Relaxed structures from a DFT study of an O vacancy near the interface of amorphous HfO2 on amorphous In2O3

They can include metastable forms and reference structures, such as a clean host or a free molecule. Learned potentials proposed many of the starting structures, and made any amorphous part.

A reaction's end (HHf40In52O157, charge +1), relaxed in r2SCAN:
250
Lattice="11 0 0 0 11 0 0 0 26.2338" pbc="T T T"
Hf 7.707 8.146 0.204
Hf 5.622 5.458 0.317
O 9.526 7.146 0.256
O 5.833 9.46 0.252
O 10.983 4.578 0.412
In 1.84 5.666 0.492
O 3.929 6.424 0.507
O 1.054 0.845 0.564
In 9.83 0.222 0.672
O 7.718 0.881 0.766
O 2.703 3.667 1
O 2.784 9.67 1.101
In 5.706 0.334 1.386
In 0.733 2.905 1.418
In 4.293 8.269 1.397
O 3.766 1.273 1.592
O 6.497 7.168 1.617
O 8.652 9.334 1.655
In 10.764 8.265 1.8
O 9.886 1.983 1.938
In 7.91 2.869 2.049
O 1.578 7.195 2.018
O 5.604 4.588 2.105
In 2.107 0.147 2.431
O 6.083 2.002 2.656
In 4.191 3.068 2.675
O 0.976 4.707 2.917
O 0.185 10.149 2.942
O 8.216 4.703 3.155
O 5.547 10.135 3.208
O 1.313 1.914 3.311
In 7.456 9.241 3.315
In 6.401 6.004 3.45
O 4.286 7.444 3.406
In 10.145 5.349 3.622
In 2.357 6.386 3.742
O 10.198 7.467 3.726
In 10.248 1.432 3.986
O 8.231 2.026 4.104
O 3.496 4.495 4.151
O 7.237 7.593 4.449
O 2.614 10.518 4.496
In 6.29 0.976 4.574
O 4.283 1.984 4.649
In 1.592 3.554 4.635
In 4.19 9.041 4.821
O 10.428 3.425 4.887
In 0.691 9.454 4.866
O 7.812 10.511 4.912
O 2.175 8.006 5.228
In 8.184 3.696 5.389
O 6.34 5.061 5.404
O 1.303 5.537 5.561
In 8.995 7.606 5.621
O 10.697 0.265 5.676
O 9.235 5.551 5.683
In 4.758 3.701 5.815
In 3.143 0.827 6.132
O 6.628 2.456 6.203
O 5.035 10.668 6.174
O 1.766 2.501 6.436
O 4.529 7.904 6.643
In 8.951 10.271 6.636
In 10.78 4.759 6.898
In 2.577 6.708 6.949
In 5.961 6.338 7.15
O 4.131 5.179 7.238
O 7.522 7.857 7.191
In 0.267 1.53 7.529
O 4.166 2.303 7.467
O 9.632 3.051 7.485
O 1.873 10.899 7.721
In 6 1.369 7.856
In 5.654 9.342 7.88
H 10.609 7.127 8.004
O 7.381 10.74 8.047
O 1.522 5 8.129
O 10.021 6.386 8.247
O 10.082 0.015 8.357
O 1.362 7.639 8.396
In 2.949 3.598 8.537
O 7.271 5.182 8.615
In 0.49 9.447 8.799
O 4.712 10.976 9.039
In 8.147 7.197 9.115
O 5.87 7.666 9.127
In 8.665 3.472 9.35
O 1.457 2.179 9.372
O 6.612 2.392 9.586
In 2.709 0.444 9.665
O 9.578 8.804 9.668
In 0.779 5.943 9.806
O 10.392 4.387 10.028
In 8.581 10.774 9.981
O 4.01 4.229 10.168
In 6.007 4.483 10.183
O 9.311 1.784 10.616
O 1.459 10.027 10.558
O 6.67 10 10.842
In 5.602 0.834 10.884
In 0.304 2.85 11.1
O 7.889 7.311 11.193
O 3.505 7.415 11.219
In 5.62 8.016 11.186
O 7.797 4.252 11.308
O 3.639 1.219 11.369
O 0.45 7.152 11.43
O 1.649 4.733 11.53
O 5.711 5.912 11.725
In 9.672 8.245 11.817
In 3.647 5.417 11.988
In 1.981 8.573 11.973
O 9.051 10.27 12.033
In 8.28 2.592 12.445
O 6.752 1.184 12.518
O 0.949 1.581 12.751
In 7.635 5.856 12.752
O 10.218 3.666 12.872
In 0.194 5.496 12.966
In 3.019 2.269 13.087
O 4.46 3.716 13.121
O 5.829 8.675 13.191
In 7.206 10.247 13.227
O 0.208 9.021 13.295
O 9.478 6.775 13.4
In 10.462 10.96 13.373
O 3.152 9.091 13.591
O 9.27 1.566 14.024
O 7.214 3.518 14.179
O 1.6 3.931 14.21
O 3.955 6.108 14.153
O 3.655 1.028 14.621
Hf 0.123 2.645 14.614
O 6.673 6.056 14.582
O 8.781 9.342 14.65
O 0.775 6.439 14.74
Hf 5.399 4.331 14.819
Hf 4.547 8.103 14.75
In 2.262 10.45 14.869
O 6.9 0.362 15.148
O 0.502 0.544 15.149
Hf 10.448 8.037 15.147
Hf 2.431 5.522 15.528
Hf 7.94 2.216 15.619
O 9.691 3.648 15.647
O 1.214 8.83 15.721
O 6.223 8.464 15.837
O 3.591 3.874 15.925
O 3.886 9.76 16.103
Hf 4.939 0.637 16.207
O 5.904 2.618 16.256
O 9.224 6.542 16.256
O 3.358 7.189 16.345
Hf 7.157 6.847 16.462
Hf 8.082 10.079 16.484
O 9.143 0.839 16.593
O 0.899 2.455 16.602
O 5.706 5.369 16.719
O 10.045 9.359 16.888
Hf 9.402 4.747 17.288
Hf 0.092 0.779 17.414
O 1.734 5.068 17.368
Hf 2.276 8.524 17.399
O 8.048 3.24 17.472
O 6.267 10.741 17.488
O 3.666 1.187 17.631
Hf 2.573 3.136 17.654
O 7.843 8.377 17.768
O 1.528 10.426 17.862
Hf 6.25 3.995 18.011
O 0.66 7.491 18.123
O 7.662 5.623 18.248
O 4.402 3.461 18.553
O 10.61 4.457 18.79
Hf 9.919 8.623 18.812
O 8.496 10.383 18.818
O 10.079 1.569 19.046
O 1.496 1.682 18.953
Hf 6.581 9.68 19.125
O 3.169 9.054 19.205
Hf 2.93 0.163 19.371
Hf 1.209 5.831 19.368
O 5.842 7.842 19.364
O 2.133 3.9 19.638
O 3.148 6.281 19.556
O 9.067 7.19 19.9
O 4.969 10.724 19.906
Hf 0.238 2.933 20.141
O 6.144 4.464 20.085
Hf 7.152 6.4 20.213
O 10.515 9.902 20.24
Hf 8.947 0.599 20.435
Hf 4.098 3.675 20.525
Hf 4.035 7.673 20.502
O 7.213 1.797 20.598
O 0.516 7.414 20.641
O 3.677 1.708 20.776
O 7.193 10.241 21.057
O 0.289 4.904 21.187
O 1.936 10.755 21.207
O 8.436 5.127 21.288
O 9.586 2.482 21.359
Hf 5.626 0.778 21.529
O 5.484 6.642 21.497
Hf 0.857 9.096 21.714
Hf 7.462 3.482 21.841
Hf 9.91 6.522 21.83
O 1.096 2.462 21.994
O 3.2 4.721 21.985
O 7.803 7.587 21.986
O 2.796 8.065 22.034
O 5.378 2.851 22.151
O 9.335 0.113 22.381
O 10.02 8.517 22.624
O 4.267 10.927 22.727
Hf 2.477 1.058 22.817
Hf 8.051 9.55 22.879
Hf 1.324 4.435 23.019
O 6.47 4.777 23.204
O 0.666 6.454 23.2
Hf 10.236 1.772 23.305
Hf 6.486 6.8 23.368
O 6.798 0.316 23.529
O 8.218 2.774 23.535
Hf 4.451 4.389 23.613
O 6.161 8.829 23.628
O 0.824 0.589 23.831
O 2.995 2.819 23.811
O 1.165 9.035 23.799
O 9.229 6.268 23.884
O 4.562 6.429 23.95
O 10.766 3.644 24.012
Hf 2.633 7.31 23.988
O 2.5 5.222 24.519
Hf 5.036 10.299 24.532
Hf 10.479 7.866 24.66
O 8.584 8.998 24.787
O 3.147 0.425 24.861
O 3.528 8.908 24.904
O 9.367 1.113 25.049
Hf 7.439 1.754 25.112
In 9.402 4.741 25.32
O 6.912 6.549 25.401
O 4.979 3.867 25.508
Hf 1.78 10.088 25.535
O 5.487 1.12 25.589
O 1.282 7.377 25.593
In 3.534 2.236 25.87
O 7.824 3.615 26.208
O 10.873 9.495 26.21

A reaction's end (HHf40In52O157, charge +1), relaxed in r2SCAN:
250
Lattice="11 0 0 0 11 0 0 0 26.2338" pbc="T T T"
O 7.754 3.744 0.028
O 9.552 7.081 0.203
Hf 7.714 8.085 0.256
O 5.759 9.313 0.33
O 0.039 4.518 0.434
Hf 5.899 5.267 0.372
In 1.979 5.492 0.384
O 4.136 6.197 0.4
O 0.976 0.78 0.599
In 9.743 0.164 0.679
O 7.665 0.915 0.75
O 2.736 3.54 1.011
O 2.639 9.626 1.083
In 4.023 8.084 1.206
In 5.708 0.181 1.45
In 0.736 2.809 1.429
In 0.096 8.087 1.53
O 3.745 1.139 1.638
O 6.82 6.861 1.599
O 8.567 9.407 1.618
O 9.836 1.947 1.939
O 1.979 7.073 1.883
In 7.838 2.828 2.063
O 5.639 4.479 2.206
In 2.086 0.038 2.543
O 6.063 1.875 2.669
In 4.21 2.953 2.707
O 1.03 4.616 2.908
O 0.287 9.887 2.946
O 8.199 4.626 3.199
O 4.479 7.372 3.289
O 1.247 1.814 3.352
O 10.441 7.279 3.362
In 7.65 9.217 3.431
O 5.712 10.116 3.39
In 6.419 6.043 3.499
In 10.155 5.242 3.563
In 2.517 6.207 3.664
In 10.167 1.448 3.978
O 8.168 2.007 4.12
O 3.488 4.401 4.18
O 7.494 7.541 4.519
In 6.305 0.94 4.638
O 2.722 10.459 4.566
O 4.3 1.975 4.693
In 1.542 3.493 4.668
In 0.434 8.708 4.671
In 4.253 8.984 4.715
O 10.38 3.386 4.867
O 8.028 10.561 4.96
O 2.338 7.826 5.067
In 8.123 3.727 5.34
O 6.289 5.154 5.467
O 1.213 5.502 5.528
O 9.217 5.506 5.607
H 0.536 0.023 5.68
O 10.654 0.42 5.755
In 4.746 3.721 5.838
In 9.159 7.517 5.892
In 3.18 0.811 6.167
O 6.621 2.533 6.226
O 5.183 10.864 6.309
O 1.747 2.446 6.437
O 4.709 8.031 6.57
In 8.804 10.353 6.816
In 10.703 4.813 6.925
In 2.479 6.668 6.89
O 4.051 5.248 7.219
In 5.866 6.369 7.235
O 7.851 8.42 7.277
O 4.123 2.407 7.508
O 9.65 3.066 7.553
In 0.274 1.63 7.681
O 1.857 10.965 7.766
In 5.948 1.488 7.899
In 5.701 9.461 7.904
O 1.456 5.029 8.13
O 9.976 6.53 8.059
O 7.367 10.957 8.229
O 10.097 0.008 8.35
O 1.596 7.735 8.437
In 2.92 3.696 8.598
O 7.24 5.269 8.583
In 0.531 9.441 8.775
O 5.989 7.708 9.031
O 4.684 0.032 9.09
In 8.257 7.262 9.088
O 1.46 2.254 9.43
In 8.67 3.533 9.382
O 6.599 2.487 9.632
In 0.549 6.186 9.596
In 2.695 0.494 9.723
O 9.661 8.87 9.736
O 10.362 4.523 10.066
In 8.613 10.835 10.052
O 4.031 4.353 10.158
In 6.03 4.541 10.21
O 9.354 1.847 10.626
O 1.433 10.075 10.573
In 5.596 0.866 10.912
O 6.658 10.013 10.859
In 0.335 2.992 11.134
O 7.926 7.359 11.17
O 3.578 7.498 11.214
In 5.678 8.061 11.166
O 7.817 4.304 11.324
O 3.641 1.303 11.398
O 0.49 7.18 11.403
O 1.689 4.716 11.6
O 5.738 5.976 11.731
In 9.708 8.293 11.84
In 2.012 8.61 11.947
In 3.651 5.489 11.977
O 9.046 10.311 12.075
O 6.797 1.202 12.503
In 8.299 2.639 12.464
In 7.662 5.921 12.75
O 0.945 1.639 12.752
O 10.218 3.727 12.902
In 0.229 5.55 12.934
In 3.006 2.363 13.117
O 4.487 3.773 13.111
O 5.849 8.692 13.207
In 10.524 0.033 13.32
O 0.219 9.066 13.291
In 7.213 10.269 13.26
O 9.506 6.818 13.398
O 3.154 9.136 13.583
O 9.279 1.591 14.031
O 7.214 3.527 14.185
O 3.962 6.148 14.152
O 1.617 3.934 14.252
O 3.656 1.077 14.624
Hf 0.117 2.68 14.636
O 6.708 6.07 14.584
O 0.791 6.468 14.728
Hf 4.543 8.139 14.745
O 8.759 9.32 14.683
Hf 5.412 4.361 14.815
In 2.266 10.491 14.863
O 0.504 0.574 15.148
Hf 10.451 8.065 15.149
O 6.898 0.384 15.154
Hf 2.439 5.547 15.528
Hf 7.94 2.24 15.63
O 9.678 3.674 15.661
O 1.214 8.865 15.713
O 3.604 3.902 15.933
O 6.2 8.478 15.86
O 3.883 9.794 16.096
Hf 4.934 0.664 16.209
O 5.904 2.642 16.263
O 9.239 6.571 16.268
O 3.356 7.216 16.347
Hf 7.16 6.874 16.459
Hf 8.085 10.103 16.493
O 9.136 0.865 16.602
O 0.88 2.471 16.624
O 5.706 5.4 16.714
O 10.062 9.421 16.906
Hf 9.393 4.773 17.299
Hf 0.079 0.782 17.419
O 1.728 5.085 17.364
Hf 2.266 8.546 17.39
O 8.04 3.262 17.485
O 6.263 10.764 17.492
O 3.661 1.206 17.637
Hf 2.567 3.152 17.652
O 7.86 8.401 17.765
O 1.532 10.448 17.861
Hf 6.238 4.017 18.004
O 0.652 7.506 18.109
O 7.652 5.646 18.246
O 4.394 3.474 18.556
O 10.603 4.468 18.795
Hf 9.912 8.637 18.808
O 8.485 10.402 18.834
O 1.488 1.691 18.964
O 10.069 1.575 19.061
Hf 6.573 9.698 19.127
O 3.161 9.074 19.194
O 5.838 7.86 19.338
Hf 2.921 0.178 19.37
Hf 1.207 5.839 19.353
O 3.139 6.296 19.549
O 2.125 3.91 19.635
O 9.05 7.211 19.906
O 4.96 10.734 19.916
Hf 0.228 2.937 20.14
O 6.142 4.46 20.085
Hf 7.139 6.408 20.208
O 10.512 9.913 20.238
Hf 8.938 0.605 20.453
Hf 4.099 3.676 20.53
Hf 4.026 7.694 20.482
O 7.205 1.798 20.621
O 0.506 7.415 20.623
O 3.668 1.711 20.794
O 7.179 10.245 21.071
O 0.278 4.901 21.189
O 1.924 10.763 21.212
O 8.433 5.122 21.26
O 9.577 2.485 21.381
O 5.466 6.65 21.447
Hf 5.615 0.779 21.544
Hf 0.846 9.097 21.698
Hf 7.45 3.495 21.846
Hf 9.899 6.511 21.808
O 1.085 2.463 21.999
O 3.184 4.695 21.988
O 7.78 7.574 22
O 2.784 8.092 22.019
O 5.372 2.849 22.164
O 9.325 0.109 22.4
O 10.006 8.51 22.598
O 4.257 10.921 22.747
Hf 2.466 1.065 22.817
Hf 8.041 9.538 22.885
Hf 1.313 4.415 22.999
O 6.44 4.804 23.175
O 0.7 6.462 23.171
Hf 10.204 1.782 23.329
Hf 6.407 6.826 23.351
O 6.786 0.331 23.56
O 8.191 2.799 23.56
Hf 4.442 4.382 23.632
O 6.119 8.856 23.591
O 2.998 2.802 23.825
O 4.478 6.453 23.824
O 1.147 9.028 23.799
O 0.805 0.6 23.855
O 9.28 6.229 23.856
O 10.766 3.645 24.029
Hf 2.588 7.31 23.957
O 2.499 5.196 24.512
Hf 4.996 10.255 24.547
Hf 10.449 7.846 24.613
O 8.554 8.94 24.771
O 3.127 0.412 24.853
O 3.48 8.868 24.963
O 9.315 1.124 25.065
Hf 7.375 1.744 25.097
O 6.873 6.568 25.338
In 9.443 4.777 25.372
O 5.076 3.752 25.468
Hf 1.706 10.152 25.512
O 5.465 1.005 25.643
O 1.224 7.303 25.634
In 3.604 2.171 25.889
O 10.815 9.471 26.146

A reaction's end (HHf40In52O157, charge +1), relaxed in r2SCAN:
250
Lattice="11 0 0 0 11 0 0 0 26.2338" pbc="T T T"
Hf 7.735 8.135 0.236
O 9.562 7.15 0.267
O 5.84 9.454 0.262
O 10.997 4.546 0.406
Hf 5.646 5.451 0.352
In 1.855 5.634 0.477
O 3.942 6.404 0.527
O 1.036 0.839 0.587
In 9.825 0.226 0.663
O 7.73 0.84 0.744
O 2.717 3.644 1.016
O 2.777 9.649 1.103
In 5.724 0.311 1.392
In 0.737 2.884 1.445
In 4.312 8.259 1.393
O 3.777 1.255 1.609
O 6.488 7.189 1.641
In 10.861 8.274 1.737
O 8.718 9.3 1.695
O 9.85 1.977 1.967
In 7.885 2.926 2.025
O 1.6 7.134 2.039
O 5.625 4.598 2.153
In 2.11 0.145 2.424
O 6.104 1.987 2.623
In 4.215 3.064 2.678
O 8.271 4.869 2.789
O 0.982 4.647 2.915
O 0.274 10.037 2.994
O 1.275 1.875 3.343
O 5.625 10.157 3.267
O 4.302 7.492 3.425
In 7.541 9.274 3.377
In 6.55 6.008 3.468
In 10.107 5.16 3.585
In 2.46 6.357 3.738
O 10.289 7.335 3.715
In 10.154 1.489 4.014
O 8.184 2.274 4.138
H 0.159 7.35 4.147
O 3.506 4.483 4.157
O 7.438 7.592 4.462
O 2.717 10.599 4.515
In 6.322 1.033 4.575
O 4.331 2.015 4.663
In 1.603 3.543 4.655
In 4.239 9.084 4.829
O 7.98 10.695 4.824
O 10.464 3.416 4.936
In 0.837 9.692 4.993
O 2.111 8.055 5.2
O 6.384 5.059 5.432
O 1.306 5.585 5.515
O 9.214 5.521 5.586
O 10.688 0.353 5.69
In 8.201 3.657 5.702
In 4.78 3.723 5.834
In 9.054 7.557 5.902
In 3.206 0.872 6.186
O 5.092 10.69 6.202
O 6.612 2.421 6.284
O 1.792 2.526 6.465
O 4.509 7.924 6.623
In 8.943 10.284 6.637
In 10.759 4.87 6.914
In 2.555 6.758 6.944
O 4.094 5.194 7.217
In 5.907 6.335 7.212
O 7.44 7.855 7.241
In 0.27 1.557 7.538
O 4.172 2.338 7.505
O 9.569 3.097 7.46
O 1.853 10.9 7.672
In 5.968 1.334 7.912
In 5.644 9.315 7.933
O 1.499 5.046 8.108
O 9.988 6.503 8.085
O 7.377 10.723 8.054
O 10.081 0.026 8.344
In 2.908 3.638 8.537
O 1.581 7.73 8.504
O 7.227 5.122 8.602
In 0.437 9.392 8.777
O 4.662 10.95 9.047
In 8.213 7.122 9.102
O 5.8 7.606 9.137
O 1.433 2.192 9.357
In 8.645 3.475 9.368
O 6.593 2.35 9.636
In 0.583 6.122 9.631
In 2.656 0.431 9.664
O 9.556 8.824 9.688
O 10.365 4.441 9.981
In 8.567 10.779 9.983
O 3.989 4.221 10.165
In 5.985 4.447 10.209
O 9.319 1.793 10.607
O 1.382 10.043 10.553
O 6.652 9.978 10.81
In 5.562 0.791 10.917
In 0.32 2.94 11.086
O 7.888 7.281 11.17
In 5.629 7.988 11.193
O 7.791 4.236 11.306
O 3.518 7.426 11.272
O 3.599 1.2 11.37
O 0.423 7.168 11.399
O 1.628 4.73 11.526
O 5.703 5.886 11.742
In 9.646 8.258 11.826
In 1.965 8.58 11.944
In 3.613 5.415 11.968
O 9.025 10.282 12.047
In 8.271 2.571 12.438
O 6.742 1.157 12.525
O 0.938 1.613 12.72
In 7.641 5.836 12.749
O 10.201 3.687 12.864
In 0.196 5.519 12.927
In 3.003 2.28 13.088
O 4.45 3.715 13.111
O 5.825 8.674 13.196
In 10.515 0.01 13.28
O 0.186 9.038 13.287
In 7.208 10.236 13.262
O 9.473 6.781 13.394
O 3.127 9.099 13.582
O 9.268 1.561 14.013
O 7.202 3.511 14.163
O 1.598 3.923 14.216
O 3.96 6.098 14.162
O 3.651 1.033 14.618
Hf 0.108 2.659 14.608
O 6.694 6.046 14.581
O 0.775 6.448 14.713
Hf 4.521 8.102 14.739
O 8.733 9.289 14.683
Hf 5.388 4.339 14.807
In 2.25 10.455 14.865
O 0.495 0.555 15.118
Hf 10.437 8.043 15.136
O 6.896 0.366 15.158
Hf 2.418 5.521 15.52
Hf 7.933 2.226 15.613
O 9.679 3.657 15.643
O 1.2 8.833 15.719
O 3.587 3.876 15.926
O 6.173 8.445 15.855
O 3.867 9.766 16.103
Hf 4.932 0.638 16.204
O 5.899 2.623 16.253
O 9.236 6.551 16.265
O 3.337 7.191 16.339
Hf 7.153 6.853 16.449
Hf 8.084 10.093 16.492
O 9.137 0.854 16.59
O 0.888 2.453 16.601
O 5.7 5.377 16.71
O 10.055 9.399 16.898
Hf 9.399 4.755 17.29
Hf 0.083 0.772 17.403
O 1.724 5.069 17.366
Hf 2.27 8.532 17.393
O 8.04 3.249 17.468
O 6.257 10.737 17.489
O 3.668 1.192 17.633
Hf 2.568 3.136 17.648
O 7.848 8.384 17.762
O 1.535 10.435 17.855
Hf 6.242 4.004 18.001
O 0.656 7.497 18.131
O 7.656 5.63 18.244
O 4.396 3.468 18.552
O 10.605 4.458 18.796
Hf 9.914 8.625 18.803
O 8.487 10.389 18.823
O 10.081 1.561 19.044
O 1.496 1.682 18.953
Hf 6.577 9.678 19.125
O 3.163 9.049 19.208
Hf 2.927 0.163 19.366
Hf 1.21 5.831 19.366
O 5.844 7.839 19.366
O 2.13 3.9 19.639
O 3.153 6.269 19.569
O 9.067 7.191 19.904
O 4.966 10.722 19.908
Hf 0.239 2.93 20.134
O 6.143 4.465 20.084
Hf 7.152 6.398 20.215
O 10.515 9.896 20.237
Hf 8.949 0.596 20.436
Hf 4.096 3.682 20.524
Hf 4.038 7.67 20.502
O 7.215 1.794 20.602
O 0.522 7.406 20.653
O 3.681 1.711 20.778
O 7.189 10.236 21.063
O 0.291 4.903 21.193
O 1.94 10.756 21.209
O 8.437 5.124 21.29
O 9.594 2.476 21.353
Hf 5.625 0.778 21.523
O 5.491 6.644 21.506
Hf 0.86 9.095 21.71
Hf 7.459 3.482 21.84
Hf 9.911 6.519 21.829
O 1.101 2.462 21.996
O 3.203 4.721 21.996
O 7.809 7.581 21.998
O 2.801 8.062 22.038
O 5.38 2.854 22.153
O 9.34 0.106 22.383
O 10.024 8.515 22.628
O 4.272 10.932 22.735
Hf 2.484 1.063 22.816
Hf 8.053 9.544 22.882
Hf 1.327 4.433 23.017
O 6.476 4.774 23.216
O 0.667 6.451 23.213
Hf 10.245 1.769 23.296
Hf 6.493 6.798 23.382
O 6.804 0.306 23.538
O 8.222 2.755 23.519
Hf 4.458 4.389 23.624
O 6.16 8.825 23.63
O 0.836 0.583 23.833
O 3.004 2.817 23.821
O 1.172 9.025 23.799
O 9.232 6.262 23.893
O 10.766 3.642 24.005
O 4.565 6.431 23.953
Hf 2.637 7.308 23.988
O 2.502 5.22 24.528
Hf 5.046 10.297 24.533
Hf 10.484 7.856 24.653
O 8.58 8.982 24.797
O 3.155 0.426 24.873
O 3.533 8.905 24.904
O 9.386 1.122 25.046
Hf 7.448 1.738 25.101
In 9.41 4.726 25.323
O 6.923 6.551 25.426
O 4.981 3.879 25.527
Hf 1.792 10.084 25.52
O 5.492 1.119 25.598
O 1.287 7.38 25.613
In 3.556 2.233 25.878
O 7.813 3.598 26.172
O 10.88 9.512 26.188

A reaction's end (HHf40In52O157, charge +1), relaxed in r2SCAN:
250
Lattice="11 0 0 0 11 0 0 0 26.2338" pbc="T T T"
Hf 7.705 8.126 0.205
Hf 5.619 5.422 0.338
O 9.514 7.135 0.266
O 5.818 9.445 0.27
O 10.951 4.544 0.413
In 1.808 5.639 0.501
O 3.918 6.389 0.512
In 9.798 0.205 0.644
O 1.026 0.809 0.583
O 7.689 0.87 0.749
O 2.674 3.639 1.005
O 2.762 9.634 1.124
In 5.684 0.316 1.39
In 0.705 2.874 1.437
In 4.287 8.243 1.368
O 3.735 1.241 1.595
O 6.526 7.16 1.655
O 8.65 9.341 1.655
In 10.725 8.26 1.844
O 9.854 1.942 1.94
In 7.875 2.833 2.047
O 5.542 4.584 2.137
O 1.507 7.153 2.053
In 2.087 0.118 2.448
O 6.044 1.985 2.646
In 4.144 3.042 2.688
O 0.932 4.659 2.904
O 0.216 10.071 3.036
O 8.133 4.654 3.184
O 5.575 10.129 3.239
O 1.28 1.874 3.331
In 7.459 9.169 3.308
O 4.288 7.417 3.376
In 6.322 6.004 3.487
In 10.091 5.275 3.594
O 9.963 7.383 3.669
In 2.347 6.366 3.754
In 10.202 1.373 3.986
O 8.18 1.962 4.094
O 3.425 4.484 4.164
O 2.671 10.505 4.519
In 6.282 0.933 4.575
O 4.268 1.988 4.645
O 7.095 7.607 4.551
In 1.501 3.548 4.66
O 10.347 3.378 4.837
In 4.268 9.008 4.821
O 7.898 10.448 4.881
In 0.81 9.513 4.979
O 2.283 7.974 5.247
In 8.141 3.651 5.367
O 6.277 5.088 5.455
O 1.169 5.559 5.529
In 8.943 7.502 5.555
O 10.629 0.268 5.714
O 9.143 5.485 5.682
In 4.702 3.714 5.801
In 3.164 0.842 6.144
H 10.564 8.643 6.101
O 6.592 2.459 6.183
O 5.086 10.723 6.155
O 1.75 2.471 6.413
O 4.705 7.965 6.64
In 8.84 10.423 6.709
In 10.67 4.851 6.982
In 2.472 6.677 6.951
O 4.035 5.209 7.213
In 5.863 6.292 7.242
O 8.065 8.446 7.176
In 0.259 1.529 7.53
O 4.13 2.368 7.475
O 9.626 3.034 7.495
O 1.872 10.889 7.688
In 5.964 1.493 7.901
In 5.728 9.445 7.863
O 1.475 5.004 8.115
O 7.357 10.934 8.129
O 10.065 6.467 8.214
O 10.101 10.977 8.354
O 1.649 7.707 8.547
In 2.906 3.64 8.58
O 7.248 5.203 8.557
In 0.502 9.377 8.776
O 4.695 0.013 9.02
In 8.325 7.253 9.029
O 6.123 7.696 8.972
O 1.455 2.183 9.364
In 8.692 3.48 9.363
O 6.612 2.439 9.639
In 2.692 0.443 9.656
In 0.632 6.087 9.684
O 9.66 8.858 9.76
O 10.402 4.41 10.041
In 8.619 10.793 10.02
O 4.044 4.31 10.129
In 6.048 4.498 10.197
O 9.34 1.789 10.626
O 1.436 10.053 10.554
O 6.671 9.984 10.775
In 5.597 0.812 10.892
In 0.349 2.905 11.106
O 7.946 7.309 11.144
In 5.738 8.02 11.13
O 3.624 7.481 11.191
O 7.836 4.261 11.309
O 3.639 1.251 11.35
O 0.506 7.161 11.443
O 1.688 4.724 11.532
O 5.753 5.938 11.71
In 9.71 8.26 11.846
In 3.666 5.463 11.949
In 2.039 8.588 11.913
O 9.033 10.277 12.078
In 8.297 2.59 12.447
O 6.78 1.156 12.498
O 0.968 1.6 12.74
In 7.682 5.878 12.731
O 10.236 3.683 12.882
In 0.244 5.507 12.943
In 3.034 2.308 13.085
O 4.489 3.744 13.092
O 5.861 8.678 13.175
In 10.522 0.002 13.314
O 0.227 9.047 13.298
In 7.226 10.245 13.28
O 9.515 6.781 13.4
O 3.159 9.102 13.569
O 9.287 1.565 14.024
O 3.973 6.122 14.135
O 7.219 3.493 14.169
O 1.623 3.924 14.219
O 3.671 1.042 14.607
Hf 0.131 2.658 14.618
O 6.719 6.041 14.565
O 0.798 6.443 14.735
Hf 4.555 8.11 14.72
O 8.765 9.292 14.694
Hf 5.421 4.335 14.8
In 2.271 10.458 14.848
O 0.516 0.554 15.138
Hf 10.466 8.043 15.146
O 6.914 0.366 15.159
Hf 2.452 5.528 15.522
Hf 7.954 2.221 15.625
O 9.693 3.652 15.651
O 1.225 8.842 15.72
O 6.208 8.451 15.839
O 3.611 3.878 15.918
O 3.89 9.771 16.087
Hf 4.943 0.641 16.204
O 5.916 2.623 16.257
O 9.251 6.549 16.265
O 3.372 7.198 16.332
Hf 7.173 6.853 16.442
Hf 8.1 10.085 16.501
O 9.153 0.847 16.599
O 0.9 2.458 16.608
O 5.721 5.378 16.698
O 10.072 9.394 16.913
Hf 9.408 4.754 17.292
Hf 0.1 0.769 17.409
O 1.752 5.074 17.366
Hf 2.291 8.53 17.39
O 8.052 3.246 17.479
O 6.266 10.736 17.487
O 3.674 1.191 17.63
Hf 2.579 3.139 17.646
O 7.856 8.377 17.765
O 1.548 10.428 17.865
Hf 6.25 4.004 17.998
O 0.675 7.496 18.127
O 7.663 5.63 18.243
O 4.405 3.47 18.551
O 10.619 4.458 18.79
Hf 9.931 8.621 18.818
O 8.491 10.383 18.827
O 1.502 1.68 18.953
O 10.087 1.557 19.051
Hf 6.579 9.678 19.127
O 3.18 9.048 19.204
Hf 2.932 0.162 19.369
Hf 1.216 5.831 19.367
O 5.845 7.84 19.371
O 2.133 3.897 19.636
O 3.157 6.27 19.574
O 9.069 7.187 19.907
O 4.97 10.726 19.907
Hf 0.242 2.928 20.136
O 6.15 4.461 20.083
Hf 7.153 6.398 20.209
O 10.513 9.898 20.251
Hf 8.944 0.597 20.437
Hf 4.097 3.677 20.522
Hf 4.036 7.672 20.509
O 7.209 1.792 20.606
O 0.516 7.413 20.647
O 3.679 1.708 20.776
O 7.184 10.235 21.065
O 0.288 4.903 21.188
O 1.938 10.747 21.209
O 8.432 5.127 21.296
O 9.582 2.482 21.358
Hf 5.619 0.777 21.53
O 5.486 6.635 21.5
Hf 0.855 9.091 21.724
Hf 7.455 3.483 21.84
Hf 9.907 6.519 21.833
O 1.093 2.457 21.993
O 3.193 4.709 21.991
O 7.799 7.584 21.995
O 2.794 8.061 22.044
O 5.374 2.851 22.154
O 9.324 0.109 22.384
O 10.017 8.511 22.636
O 4.26 10.924 22.734
Hf 2.463 1.048 22.821
Hf 8.046 9.542 22.882
Hf 1.317 4.428 23.017
O 6.463 4.77 23.217
O 0.658 6.447 23.208
Hf 10.226 1.769 23.299
Hf 6.476 6.793 23.37
O 6.789 0.313 23.538
O 8.209 2.781 23.54
Hf 4.443 4.379 23.619
O 6.155 8.823 23.638
O 0.805 0.58 23.825
O 2.991 2.803 23.818
O 1.161 9.022 23.816
O 9.218 6.26 23.895
O 4.548 6.42 23.941
O 10.759 3.637 24.009
Hf 2.625 7.295 23.996
O 2.489 5.208 24.525
Hf 5.02 10.288 24.532
Hf 10.472 7.85 24.673
O 8.58 8.992 24.796
O 3.122 0.402 24.869
O 3.525 8.886 24.928
O 9.347 1.118 25.044
Hf 7.412 1.747 25.102
In 9.379 4.712 25.31
O 6.88 6.547 25.415
O 4.964 3.852 25.518
O 5.46 1.107 25.59
O 1.277 7.361 25.609
Hf 1.769 10.061 25.558
In 3.514 2.218 25.874
O 7.783 3.619 26.218
O 10.861 9.473 26.231
